Relaxed point defects in AlN (P63mc)

Each is one defect in a periodic cell, named by the atoms that it adds and removes. Nearby atoms may have rearranged, and its site needn't be the most stable one. Unless it was free, the lattice is the bulk crystal's, which may come from another functional.

Al in place of one N atom (Al33N31, charge -2), loosely relaxed in r2SCAN:
64
Lattice="7.7672 2.6906 -4.9787 -1.5534 8.0719 -4.9787 7.7672 2.6906 4.9787" pbc="T T T"
N 4.571 9.782 -8.037
N 7.882 9.751 -8.038
Al 6.216 9.034 -7.464
N 7.748 6.367 -5.759
N 9.353 8.936 -5.553
N 6.217 8.981 -5.571
N 10.92 11.65 -5.553
N 4.667 6.275 -5.539
N 3.098 8.937 -5.549
Al 7.757 4.492 -5.406
Al 0.014 7.227 -4.954
Al 6.24 7.169 -4.978
Al 7.792 9.804 -4.95
Al 10.881 9.863 -4.965
Al 9.266 7.132 -4.949
Al 3.122 7.168 -4.933
Al 4.648 9.818 -4.95
Al 12.439 12.627 -4.948
N 11.033 4.445 -3.059
N 1.577 4.463 -3.091
N 4.529 4.452 -3.07
Al 7.798 4.469 -3.136
N 12.352 7.215 -3.077
N 6.177 7.307 -3.07
N 9.35 7.297 -3.058
N 7.778 9.838 -3.081
N 4.693 9.858 -3.09
N 10.868 9.871 -3.072
N 13.91 9.914 -3.078
N 3.156 7.148 -3.044
Al 3.043 3.553 -2.454
Al 1.63 6.203 -2.46
Al 4.734 6.237 -2.489
Al 10.82 6.246 -2.485
Al 3.213 8.943 -2.46
Al 6.214 9.043 -2.454
Al 9.343 9.025 -2.458
Al 12.407 8.982 -2.463
Al 10.838 11.615 -2.458
Al 5.992 3.466 -2.354
Al 7.762 6.534 -2.354
Al 9.579 3.44 -2.342
N 1.622 0.86 -0.783
N 13.896 6.253 -0.78
N 3.058 3.559 -0.556
N 4.667 6.276 -0.587
N 10.866 6.272 -0.593
N 6.216 9.027 -0.555
N 9.345 8.995 -0.57
N 6.081 3.528 -0.45
N 9.445 3.518 -0.443
N 7.755 6.425 -0.449
Al 7.759 4.491 -0.342
Al 3.07 1.759 0.026
Al 4.583 4.496 0.04
Al 10.941 4.496 0.028
Al 6.167 7.238 0.04
Al 9.357 7.212 0.029
Al 12.448 7.158 0.002
N 7.746 4.498 1.822
N 10.904 4.492 1.898
Al 6.16 3.596 2.327
Al 9.326 3.586 2.323
Al 7.734 6.324 2.326

Al in place of one N atom (Al33N31, charge -4), loosely relaxed in r2SCAN:
64
Lattice="7.7672 2.6906 -4.9787 -1.5534 8.0719 -4.9787 7.7672 2.6906 4.9787" pbc="T T T"
N 7.786 9.634 -8.164
N 4.581 9.797 -8.015
Al 6.202 9.027 -7.471
Al 8.328 11.339 -7.209
N 7.728 6.349 -5.73
N 4.679 6.269 -5.595
N 3.095 8.929 -5.588
N 6.2 8.988 -5.565
N 9.326 8.862 -5.464
N 10.971 11.711 -5.464
Al 7.754 4.494 -5.324
Al 3.139 7.158 -4.984
Al 6.226 7.177 -4.997
Al 10.831 9.892 -5.003
Al 9.258 7.09 -4.924
Al 4.61 9.82 -4.925
Al 7.787 9.804 -4.93
Al 12.471 12.656 -4.923
N 11.087 4.588 -3.187
N 3.284 7.075 -3.158
N 4.584 4.435 -3.096
N 1.577 4.536 -3.063
N 12.35 7.232 -3.082
N 6.22 7.268 -3.096
N 4.629 9.823 -3.063
N 7.744 9.821 -3.059
N 10.851 9.881 -3.092
N 13.895 9.907 -3.083
Al 8.024 4.338 -3.033
N 9.342 7.281 -3.038
Al 3.047 3.605 -2.476
Al 4.771 6.216 -2.515
Al 10.819 6.262 -2.493
Al 6.17 9.014 -2.476
Al 9.323 9.018 -2.483
Al 12.397 8.988 -2.498
Al 10.834 11.635 -2.484
Al 6.058 3.499 -2.372
Al 1.635 6.419 -2.407
Al 7.768 6.46 -2.372
Al 3.027 8.83 -2.407
N 1.604 0.87 -0.814
N 13.902 6.28 -0.751
N 3.056 3.586 -0.6
N 4.651 6.285 -0.604
N 10.852 6.283 -0.586
N 6.191 9.017 -0.6
N 9.35 9.002 -0.609
N 6.067 3.532 -0.45
N 7.744 6.436 -0.451
Al 7.742 4.5 -0.299
N 9.381 3.554 -0.247
Al 3.074 1.782 -0.03
Al 4.568 4.498 0.036
Al 10.939 4.5 0.048
Al 12.433 7.165 -0.019
Al 6.158 7.251 0.036
Al 7.762 9.903 -0.03
Al 9.337 7.244 0.053
N 7.695 4.528 1.845
N 10.902 4.529 1.92
Al 9.294 3.604 2.259
Al 6.139 3.578 2.352
Al 7.74 6.35 2.352

Al in place of one N atom (Al33N31, charge +3, atomic moments summing to 0.4 μB), loosely relaxed in r2SCAN:
64
Lattice="7.7672 2.6906 -4.9787 -1.5534 8.0719 -4.9787 7.7672 2.6906 4.9787" pbc="T T T"
N 7.768 9.944 -8.068
N 4.647 9.994 -8.014
Al 6.247 9.016 -7.453
N 3.176 9.114 -5.691
N 4.707 6.308 -5.555
N 7.838 6.328 -5.647
N 6.292 8.979 -5.567
N 9.379 8.963 -5.613
N 10.918 11.668 -5.535
Al 7.758 4.54 -5.19
Al 4.703 4.505 -4.998
Al 0.026 7.223 -4.992
Al 3.154 7.22 -5.011
Al 6.286 7.185 -4.99
Al 9.391 7.181 -5.04
Al 7.846 9.853 -4.963
Al 10.914 9.851 -5.041
Al 12.463 12.588 -5.008
Al 4.811 9.834 -4.898
N 1.486 4.585 -3.162
N 10.918 4.501 -3.066
N 9.378 7.138 -3.131
N 3.149 7.205 -3.111
N 6.271 7.175 -3.092
N 12.469 7.186 -3.063
N 10.915 9.761 -3.143
N 4.714 9.861 -3.061
N 7.822 9.876 -3.075
N 13.969 9.923 -3.095
N 4.741 4.417 -3.034
Al 6.675 3.853 -2.852
Al 2.966 3.714 -2.684
Al 10.91 11.482 -2.682
Al 4.711 6.296 -2.504
Al 7.824 6.322 -2.495
Al 10.926 6.291 -2.466
Al 1.562 6.35 -2.524
Al 9.346 8.947 -2.513
Al 3.163 8.978 -2.467
Al 6.276 8.978 -2.47
Al 12.483 8.967 -2.471
Al 9.413 3.601 -2.373
Al 4.861 2.812 -1.687
N 3.269 3.573 -0.713
N 13.979 6.278 -0.65
N 1.575 0.942 -0.611
N 6.204 3.58 -0.627
N 4.713 6.32 -0.621
N 7.788 6.305 -0.613
N 10.897 6.316 -0.559
N 6.25 9.01 -0.578
N 9.362 9.035 -0.624
N 9.41 3.589 -0.497
Al 7.817 4.499 -0.059
Al 9.323 7.241 -0.065
Al 3.088 1.788 0.039
Al 10.94 4.522 0.006
Al 6.242 7.227 -0.012
Al 4.716 4.62 0.078
N 7.801 4.513 1.862
N 10.988 4.554 1.937
Al 6.258 3.59 2.447
Al 7.752 6.326 2.42
Al 9.362 3.607 2.457

Al in place of one N atom (Al33N31, charge +1, atomic moments summing to 0.4 μB), loosely relaxed in r2SCAN:
64
Lattice="7.7672 2.6906 -4.9787 -1.5534 8.0719 -4.9787 7.7672 2.6906 4.9787" pbc="T T T"
N 7.86 9.776 -8.045
N 4.712 10.045 -8.035
Al 3.134 8.987 -7.459
Al 6.242 9.03 -7.449
N 7.767 6.412 -5.723
N 3.149 8.98 -5.568
N 6.214 8.991 -5.564
N 9.361 8.957 -5.559
N 4.675 6.288 -5.538
N 10.914 11.67 -5.543
Al 0.05 7.186 -4.98
Al 3.118 7.181 -4.971
Al 6.223 7.185 -4.974
Al 9.295 7.165 -4.96
Al 7.792 9.82 -4.988
Al 10.882 9.878 -4.961
Al 12.454 12.576 -4.99
Al 4.655 4.507 -4.941
Al 4.674 9.828 -4.899
Al 7.508 4 -3.559
N 1.549 4.488 -3.133
N 10.962 4.47 -3.062
N 9.267 7.116 -3.057
N 3.118 7.195 -3.074
N 6.178 7.222 -3.074
N 7.79 9.808 -3.118
N 10.875 9.887 -3.066
N 13.908 9.935 -3.105
N 4.483 4.512 -3.046
N 12.373 7.214 -3.002
N 4.691 9.861 -3.02
Al 3.009 3.573 -2.474
Al 1.625 6.232 -2.479
Al 4.648 6.294 -2.483
Al 7.654 6.256 -2.45
Al 10.841 6.253 -2.465
Al 9.33 8.939 -2.486
Al 3.163 8.955 -2.459
Al 6.244 8.983 -2.465
Al 9.512 3.476 -2.419
Al 12.412 9.004 -2.443
Al 5.831 3.649 -2.132
N 1.699 0.845 -0.771
Al 0.148 1.886 -0.837
N 3.087 3.578 -0.565
N 4.656 6.279 -0.579
N 10.894 6.273 -0.59
N 14.029 6.317 -0.565
N 6.243 8.999 -0.57
N 9.352 8.959 -0.603
N 9.36 3.576 -0.508
N 7.754 6.27 -0.536
N 6.133 3.587 -0.325
Al 3.13 1.779 0.01
Al 7.769 4.476 0.016
Al 10.925 4.508 0.007
Al 6.186 7.205 -0.006
Al 9.344 7.179 -0.029
Al 4.567 4.535 0.12
N 10.936 4.506 1.875
N 7.789 4.507 2.047
Al 9.456 3.507 2.346
Al 6.146 3.575 2.44
Al 7.728 6.435 2.362

Al in place of one N atom (Al33N31, charge +5, atomic moments summing to 0.4 μB), loosely relaxed in r2SCAN:
64
Lattice="7.7672 2.6906 -4.9787 -1.5534 8.0719 -4.9787 7.7672 2.6906 4.9787" pbc="T T T"
N 7.765 9.921 -8.07
N 4.643 9.995 -8.03
Al 6.229 9.029 -7.433
N 3.203 9.137 -5.678
N 4.701 6.338 -5.552
N 7.839 6.35 -5.628
N 6.268 8.979 -5.551
N 9.37 8.972 -5.612
N 10.883 11.662 -5.551
Al 12.458 12.478 -5.062
Al 0.045 7.2 -4.993
Al 3.148 7.237 -5.007
Al 6.277 7.191 -4.985
Al 9.397 7.195 -5.03
Al 7.825 9.84 -4.984
Al 10.898 9.854 -5.02
Al 4.805 9.816 -4.823
Al 6.452 3.737 -3.489
N 1.527 4.57 -3.151
N 4.746 4.419 -3.057
N 10.923 4.505 -3.081
N 9.372 7.146 -3.122
N 3.153 7.197 -3.111
N 6.255 7.158 -3.089
N 7.82 9.847 -3.103
N 10.912 9.806 -3.128
N 13.961 9.944 -3.089
N 12.44 7.208 -2.968
N 4.708 9.845 -2.973
Al -0.011 3.741 -2.555
Al 2.987 3.654 -2.642
Al 10.882 11.53 -2.637
Al 1.589 6.328 -2.519
Al 4.702 6.286 -2.477
Al 10.893 6.284 -2.457
Al 3.152 8.949 -2.461
Al 6.287 8.968 -2.463
Al 9.367 8.962 -2.511
Al 12.467 9.014 -2.453
Al 9.542 3.51 -2.385
Al 7.808 6.48 -2.418
Al 5.046 2.918 -1.63
Al 0.118 1.859 -0.78
N 3.291 3.585 -0.701
N 1.649 0.901 -0.641
N 4.699 6.313 -0.595
N 7.79 6.27 -0.576
N 10.877 6.299 -0.572
N 6.273 8.985 -0.582
N 9.371 9.021 -0.623
N 9.334 3.612 -0.547
N 6.199 3.58 -0.364
N 14.051 6.323 -0.433
Al 12.367 7.256 -0.083
Al 3.127 1.805 0.014
Al 7.781 4.494 0.042
Al 10.913 4.519 -0.008
Al 6.226 7.21 0.005
Al 9.335 7.239 -0.045
Al 4.689 4.633 0.158
N 10.954 4.528 1.889
N 7.809 4.517 2.081
Al 9.45 3.537 2.427
Al 6.199 3.569 2.408

Al in place of one N atom (Al33N31, charge -1, atomic moments summing to 0.5 μB), loosely relaxed in r2SCAN:
64
Lattice="7.7672 2.6906 -4.9787 -1.5534 8.0719 -4.9787 7.7672 2.6906 4.9787" pbc="T T T"
N 7.865 9.762 -8.041
N 4.617 9.859 -8.033
Al 6.223 9.019 -7.46
Al 3.096 8.943 -7.444
N 7.75 6.366 -5.745
N 3.112 8.944 -5.558
N 9.353 8.936 -5.553
N 6.22 8.981 -5.572
N 10.92 11.65 -5.553
Al 7.768 4.485 -5.482
N 4.666 6.276 -5.543
Al 9.272 7.136 -4.962
Al 0.022 7.215 -4.967
Al 6.232 7.17 -4.983
Al 4.656 9.821 -4.954
Al 10.88 9.864 -4.969
Al 12.439 12.62 -4.962
Al 3.119 7.17 -4.945
Al 7.793 9.797 -4.946
Al 7.829 4.45 -3.196
N 1.571 4.466 -3.093
N 4.526 4.472 -3.074
N 11.016 4.455 -3.062
N 3.135 7.161 -3.052
N 9.306 7.219 -3.054
N 12.353 7.216 -3.078
N 6.159 7.299 -3.074
N 7.781 9.822 -3.081
N 4.688 9.861 -3.094
N 10.869 9.871 -3.073
N 13.91 9.912 -3.078
Al 3.041 3.557 -2.458
Al 1.619 6.207 -2.466
Al 10.837 6.248 -2.482
Al 4.698 6.258 -2.493
Al 3.204 8.95 -2.466
Al 6.21 9.042 -2.458
Al 9.34 8.994 -2.466
Al 12.407 8.982 -2.461
Al 9.603 3.428 -2.321
Al 5.954 3.532 -2.323
Al 7.688 6.533 -2.322
N 1.638 0.85 -0.785
N 13.897 6.25 -0.767
N 3.066 3.562 -0.56
N 4.663 6.278 -0.592
N 10.867 6.269 -0.594
N 6.217 9.019 -0.56
N 9.346 8.98 -0.579
N 6.106 3.547 -0.449
N 9.439 3.521 -0.429
N 7.751 6.394 -0.449
Al 7.772 4.483 -0.231
Al 3.085 1.758 0.011
Al 4.583 4.505 0.042
Al 10.947 4.499 0.033
Al 6.159 7.234 0.042
Al 9.359 7.204 0.025
Al 12.442 7.164 -0.004
N 7.755 4.493 1.86
N 10.92 4.497 1.898
Al 6.153 3.591 2.34
Al 9.356 3.568 2.327
Al 7.735 6.332 2.341

Al in place of one N atom (Al33N31, charge -3, atomic moments summing to 0.4 μB), loosely relaxed in r2SCAN:
64
Lattice="7.7672 2.6906 -4.9787 -1.5534 8.0719 -4.9787 7.7672 2.6906 4.9787" pbc="T T T"
N 7.824 9.675 -8.113
N 4.57 9.786 -8.035
Al 6.203 9.031 -7.471
Al 8.249 11.383 -7.25
N 7.735 6.357 -5.738
N 4.67 6.274 -5.568
N 3.094 8.934 -5.568
N 6.206 8.987 -5.569
N 9.34 8.91 -5.513
N 10.936 11.675 -5.513
Al 7.75 4.496 -5.33
Al -0.002 7.217 -4.985
Al 3.128 7.165 -4.961
Al 6.229 7.177 -4.991
Al 10.863 9.874 -4.976
Al 9.263 7.121 -4.943
Al 4.626 9.823 -4.938
Al 7.786 9.807 -4.932
Al 12.447 12.636 -4.943
N 4.558 4.448 -3.088
Al 7.968 4.369 -3.055
N 1.574 4.503 -3.074
N 11.069 4.534 -3.135
N 3.221 7.112 -3.103
N 12.352 7.225 -3.079
N 6.196 7.284 -3.088
N 9.346 7.296 -3.057
N 4.657 9.842 -3.074
N 7.757 9.834 -3.065
N 10.858 9.877 -3.079
N 13.902 9.909 -3.079
Al 3.047 3.584 -2.467
Al 4.749 6.229 -2.503
Al 10.816 6.259 -2.492
Al 6.189 9.025 -2.467
Al 9.329 9.023 -2.468
Al 12.402 8.986 -2.481
Al 10.832 11.628 -2.468
Al 6.022 3.483 -2.371
Al 1.627 6.307 -2.439
Al 7.763 6.499 -2.371
Al 3.121 8.894 -2.44
N 1.607 0.868 -0.788
N 13.898 6.269 -0.759
N 3.055 3.58 -0.582
N 4.66 6.28 -0.595
N 10.856 6.278 -0.59
N 6.196 9.02 -0.582
N 9.346 9 -0.59
N 6.071 3.529 -0.455
N 7.749 6.433 -0.454
N 9.417 3.533 -0.347
Al 7.755 4.493 -0.333
Al 3.072 1.778 -0.006
Al 4.578 4.496 0.038
Al 10.935 4.5 0.046
Al 6.165 7.243 0.038
Al 9.342 7.229 0.04
Al 12.435 7.163 -0.012
N 7.721 4.513 1.819
N 10.897 4.512 1.914
Al 6.154 3.592 2.346
Al 9.303 3.599 2.307
Al 7.735 6.33 2.345

One Al vacancy (Al77N78, charge -3), loosely relaxed in r2SCAN:
155
Lattice="10.874 2.6906 4.9787 6.2137 5.3813 -9.9575 -1.5534 8.0719 9.9575" pbc="T T T"
N 6.211 7.177 -7.673
Al 7.757 6.289 -7.491
N 10.892 6.28 -5.568
N 4.596 6.243 -5.547
N 7.825 6.249 -5.545
Al 6.209 7.18 -5.176
Al 4.642 4.476 -4.982
Al 9.332 7.177 -4.987
Al 12.45 7.189 -4.991
N 6.213 7.177 -3.163
N 4.659 4.472 -3.082
N 7.767 4.473 -3.084
N 9.335 7.183 -3.085
N 12.428 7.179 -3.085
N 15.528 7.158 -3.076
N 7.773 9.878 -3.077
N 10.864 9.878 -3.075
N 13.961 9.874 -3.073
Al 3.095 3.581 -2.485
Al 6.211 3.586 -2.492
Al 4.672 6.283 -2.537
Al 7.755 6.288 -2.544
Al 10.879 6.278 -2.5
Al 13.983 6.277 -2.503
Al 6.211 8.958 -2.535
Al 9.317 8.974 -2.49
Al 12.426 8.976 -2.496
Al 15.541 8.975 -2.513
N 3.121 3.595 -0.591
N 6.224 3.59 -0.595
N 4.675 6.279 -0.616
N 7.768 6.281 -0.632
N 10.876 6.268 -0.608
N 13.968 6.264 -0.608
N 6.214 8.956 -0.614
N 9.324 8.957 -0.594
N 12.407 8.968 -0.596
N 7.781 11.619 -0.575
N 4.664 11.651 -0.59
N 10.871 11.661 -0.579
N 13.973 11.663 -0.585
Al 3.084 1.783 -0.002
Al 4.661 4.484 -0.01
Al 7.773 4.494 -0.011
Al 10.876 4.483 0.02
Al 3.123 7.176 -0.013
Al 6.221 7.169 -0.018
Al 9.323 7.162 -0.013
Al 12.423 7.17 -0.005
Al 7.767 9.848 -0.004
Al 4.668 9.873 -0.014
Al 10.865 9.861 0.006
Al 13.966 9.859 0.002
Al 6.213 12.591 -0.004
Al 9.304 12.569 0
N 3.128 1.803 1.911
N 1.564 4.499 1.903
N 4.667 4.493 1.895
N 7.766 4.5 1.869
N 10.874 4.483 1.893
N 3.115 7.179 1.893
N 6.213 7.175 1.889
N 9.309 7.167 1.868
N 12.435 7.171 1.873
N 4.661 9.861 1.894
N 7.766 9.853 1.899
N 10.867 9.855 1.906
N 13.967 9.869 1.902
N 6.216 12.542 1.908
N 9.321 12.557 1.906
N 12.422 12.559 1.904
N 15.521 12.565 1.902
Al 3.102 3.591 2.483
Al 6.232 3.603 2.504
Al 1.555 6.277 2.479
Al 4.662 6.28 2.49
Al 7.776 6.273 2.491
Al 9.318 8.941 2.503
Al 12.424 8.947 2.504
Al 3.107 8.97 2.483
Al 6.212 8.965 2.488
Al 4.657 11.668 2.48
Al 7.761 11.656 2.482
Al 10.871 11.653 2.49
Al 13.978 11.66 2.49
Al 9.328 14.36 2.488
Al 12.448 14.363 2.511
Al 9.33 3.598 2.557
Al 10.873 6.264 2.554
N 9.13 3.483 4.338
N 10.872 6.49 4.335
N 3.095 3.599 4.391
N 6.168 3.605 4.397
N -0.007 3.663 4.41
N 1.56 6.3 4.381
N 4.649 6.293 4.393
N 7.748 6.288 4.386
N 3.102 8.975 4.381
N 6.2 8.97 4.391
N 9.285 8.991 4.395
N 12.457 8.996 4.395
N 10.868 11.641 4.388
N 4.655 11.657 4.388
N 7.766 11.655 4.386
N 13.988 11.66 4.39
N 12.419 14.306 4.4
Al 1.544 4.505 4.979
Al 4.643 4.494 4.981
Al 7.791 4.474 4.973
Al 3.1 7.189 4.987
Al 6.215 7.173 4.984
Al 9.343 7.152 4.972
Al 12.402 7.155 4.97
Al 10.87 9.836 4.966
Al 1.54 9.863 4.977
Al 4.65 9.869 4.979
Al 7.757 9.869 4.978
Al 12.423 12.539 4.976
Al 6.216 12.556 4.972
Al 9.321 12.555 4.964
Al 13.986 15.279 4.971
N -0.006 7.17 6.856
N 3.098 7.186 6.888
N 6.203 7.18 6.886
N 9.302 7.186 6.882
N 1.555 9.873 6.854
N 4.656 9.863 6.876
N 7.758 9.87 6.877
N 10.87 9.863 6.871
N 12.422 12.544 6.875
N 9.32 12.555 6.863
Al 10.871 6.27 7.445
Al 1.535 6.292 7.491
Al 4.65 6.286 7.479
Al 7.77 6.275 7.467
Al -0.012 8.976 7.54
Al 3.086 8.982 7.492
Al 6.209 8.972 7.473
Al 9.316 8.963 7.459
Al 7.768 11.662 7.465
Al 10.869 11.653 7.46
N 0.189 8.866 9.32
N 3.157 8.982 9.383
N 6.226 8.974 9.368
N 9.314 8.985 9.353
N 7.771 11.667 9.354
N 10.867 11.658 9.351
Al 6.212 7.181 9.964
Al 9.315 7.193 9.958
Al 4.679 9.874 9.972
Al 7.775 9.878 9.961
Al 10.869 9.869 9.956
N 7.774 9.863 11.837
N 4.679 9.876 11.872
Al 9.321 8.984 12.453
